Relaxed crystal structures

HfTiN2I2 (P2/c), relaxed in rev-vdW-DF2:
{"group": "P2/c", "cell": {"a": 5.417, "b": 9.224, "c": 5.408, "beta": 96.02}, "sites": [["Ti", "2e", 0, 0.0755, 0.25], ["Hf", "2f", 0.5, 0.0912, 0.75], ["N", "4g", 0.7592, 0.0312, 0.5002], ["I", "4g", 0.2437, 0.3272, 0.4906]]}

Ti3HCl5 (P31m), relaxed in rev-vdW-DF2:
{"group": "P31m", "cell": {"a": 5.744, "c": 5.986}, "sites": [["Ti", "3c", 0.2765, 0, 0.5], ["H", "1a", 0, 0, 0.6695], ["Cl", "2b", "1/3", "2/3", 0.7361], ["Cl", "3c", 0.6564, 0, 0.2404]]}

Ti3HCl5 (Cm), relaxed in rev-vdW-DF2:
{"group": "Cm", "cell": {"a": 5.477, "b": 9.483, "c": 6.501, "beta": 105.75}, "sites": [["Ti", "2a", 0.318, 0, 0], ["Ti", "4b", 0.8309, 0.1623, -0.0007], ["H", "2a", 0.0428, 0, 0.154], ["Cl", "2a", 0.909, 0, 0.7348], ["Cl", "4b", 0.0766, 0.3331, 0.2574], ["Cl", "4b", 0.9112, 0.3337, 0.746]]}

Ti3HBr5 (Cm), relaxed in rev-vdW-DF2:
{"group": "Cm", "cell": {"a": 5.757, "b": 9.963, "c": 6.915, "beta": 105.03}, "sites": [["Ti", "2a", 0.318, 0, 0], ["Ti", "4b", 0.8427, 0.1583, -0.001], ["H", "2a", 0.0432, 0, 0.1355], ["Br", "2a", 0.9174, 0, 0.7266], ["Br", "4b", 0.0819, 0.3329, 0.2578], ["Br", "4b", 0.9223, 0.3337, 0.748]]}

TiBr2 (R3m), relaxed in rev-vdW-DF2:
{"group": "R3m", "cell": {"a": 3.436, "c": 19.896}, "sites": [["Ti", "3a", 0, 0, 0], ["Br", "3a", 0, 0, 0.2484], ["Br", "3a", 0, 0, 0.4183]]}

Li3Ti4Cl11 (P3), relaxed in rev-vdW-DF2:
{"group": "P3", "cell": {"a": 6.563, "c": 9.903}, "sites": [["Ti", "1c", "2/3", "1/3", 0], ["Ti", "3d", 0.1662, 0.334, -0.0001], ["Cl", "1a", 0, 0, 0.1606], ["Cl", "1a", 0, 0, 0.8419], ["Cl", "3d", 0.5013, -0.0001, 0.1587], ["Cl", "3d", 0.5013, -0.0002, 0.8413], ["Cl", "3d", 0.3245, 0, 0.5013], ["Li", "1a", 0, 0, 0.4339], ["Li", "1b", "1/3", "2/3", 0.5086], ["Li", "1c", "2/3", "1/3", 0.5099]]}

AuTi3Cl5 (Cm), relaxed in rev-vdW-DF2:
{"group": "Cm", "cell": {"a": 5.627, "b": 9.748, "c": 6.47, "beta": 106.75}, "sites": [["Ti", "2a", 0.333, 0, 0], ["Ti", "4b", 0.8289, 0.168, -0.0011], ["Au", "2a", 0.1, 0, 0.3126], ["Cl", "2a", 0.9145, 0, 0.7494], ["Cl", "4b", 0.0815, 0.3333, 0.254], ["Cl", "4b", 0.9108, 0.3335, 0.74]]}

Hg3Ti5Br10 (Cm), relaxed in rev-vdW-DF2:
{"group": "Cm", "cell": {"a": 5.94, "b": 17.139, "c": 10.043, "beta": 101.33}, "sites": [["Ti", "2a", 0, 0, 0], ["Ti", "4b", 0.0011, 0.2, 0], ["Ti", "4b", 0.0004, 0.3997, -0.0003], ["Br", "2a", 0.3907, 0, 0.1712], ["Br", "4b", 0.3917, 0.2002, 0.1723], ["Br", "4b", 0.3905, 0.3999, 0.1718], ["Br", "2a", 0.2768, 0, 0.8282], ["Br", "4b", 0.2764, 0.2003, 0.8276], ["Br", "4b", 0.2771, 0.3999, 0.8279], ["Hg", "2a", 0.8316, 0, 0.5004], ["Hg", "4b", 0.3328, 0.1022, 0.5006]]}

Hg3Zr2Ti3Br10 (Cm), relaxed in rev-vdW-DF2:
{"group": "Cm", "cell": {"a": 6.017, "b": 17.357, "c": 10.121, "beta": 101.08}, "sites": [["Ti", "2a", 0, 0, 0], ["Ti", "4b", 0.0006, 0.1998, 0], ["Zr", "4b", 0.0008, 0.3993, -0.0004], ["Br", "2a", 0.3851, 0, 0.1799], ["Br", "4b", 0.3859, 0.2034, 0.1752], ["Br", "4b", 0.3991, 0.4, 0.1749], ["Br", "2a", 0.2683, 0, 0.8196], ["Br", "4b", 0.2717, 0.2035, 0.8246], ["Br", "4b", 0.2867, 0.4001, 0.8247], ["Hg", "2a", 0.8342, 0, 0.4978], ["Hg", "4b", 0.3393, 0.1021, 0.5032]]}

Hg3Ti5Br4Cl6 (Cm), relaxed in rev-vdW-DF2:
{"group": "Cm", "cell": {"a": 5.752, "b": 16.555, "c": 9.999, "beta": 104.65}, "sites": [["Ti", "2a", 0, 0, 0], ["Ti", "4b", -0.0068, 0.1976, 0.0003], ["Ti", "4b", 0.0013, 0.4022, -0.0002], ["Cl", "2a", 0.4025, 0, 0.1619], ["Br", "4b", 0.4096, 0.1988, 0.1781], ["Cl", "4b", 0.4018, 0.4024, 0.162], ["Cl", "2a", 0.2606, 0, 0.8376], ["Br", "4b", 0.2515, 0.199, 0.8223], ["Cl", "4b", 0.2604, 0.4023, 0.8379], ["Hg", "2a", 0.8262, 0, 0.4998], ["Hg", "4b", 0.3267, 0.1068, 0.5002]]}

Hg3Ti5Br10 (P3m1), relaxed in rev-vdW-DF2:
{"group": "P3m1", "cell": {"a": 3.434, "c": 42.077}, "sites": [["Ti", "1a", 0, 0, 0], ["Ti", "1c", "2/3", "1/3", 0.1577], ["Ti", "1b", "1/3", "2/3", 0.3152], ["Ti", "1a", 0, 0, 0.4728], ["Ti", "1c", "2/3", "1/3", 0.6305], ["Br", "1b", "1/3", "2/3", 0.9598], ["Br", "1b", "1/3", "2/3", 0.0402], ["Br", "1a", 0, 0, 0.1175], ["Br", "1a", 0, 0, 0.1979], ["Br", "1c", "2/3", "1/3", 0.275], ["Br", "1c", "2/3", "1/3", 0.3554], ["Br", "1b", "1/3", "2/3", 0.4326], ["Br", "1b", "1/3", "2/3", 0.513], ["Br", "1a", 0, 0, 0.5902], ["Br", "1a", 0, 0, 0.6706], ["Hg", "1b", "1/3", "2/3", 0.7481], ["Hg", "1c", "2/3", "1/3", 0.8153], ["Hg", "1a", 0, 0, 0.8824]]}

Hg3Ti5Br10 (P21/m), relaxed in rev-vdW-DF2:
{"group": "P2_1/m", "cell": {"a": 6.141, "b": 3.405, "c": 42.181, "beta": 90.23}, "sites": [["Ti", "2e", 0.81, 0.25, 0.9992], ["Ti", "2e", 0.3878, 0.75, 0.1576], ["Ti", "2e", 0.7678, 0.25, 0.1591], ["Ti", "2e", 0.9586, 0.25, 0.316], ["Ti", "2e", 0.3394, 0.75, 0.3175], ["Br", "2e", 0.0874, 0.25, 0.0449], ["Br", "2e", 0.4142, 0.25, 0.966], ["Br", "2e", 0.6651, 0.75, 0.2033], ["Br", "2e", 0.4904, 0.25, 0.1134], ["Br", "2e", -0.0079, 0.75, 0.1243], ["Br", "2e", 0.1636, 0.25, 0.1924], ["Br", "2e", 0.2372, 0.25, 0.3614], ["Br", "2e", 0.0615, 0.75, 0.2718], ["Br", "2e", 0.5636, 0.25, 0.2827], ["Br", "2e", 0.735, 0.75, 0.3511], ["Hg", "2e", 0.5826, 0.25, 0.4321], ["Hg", "2e", 0.0715, 0.75, 0.4351], ["Hg", "2e", 0.2555, 0.25, 0.5001]]}
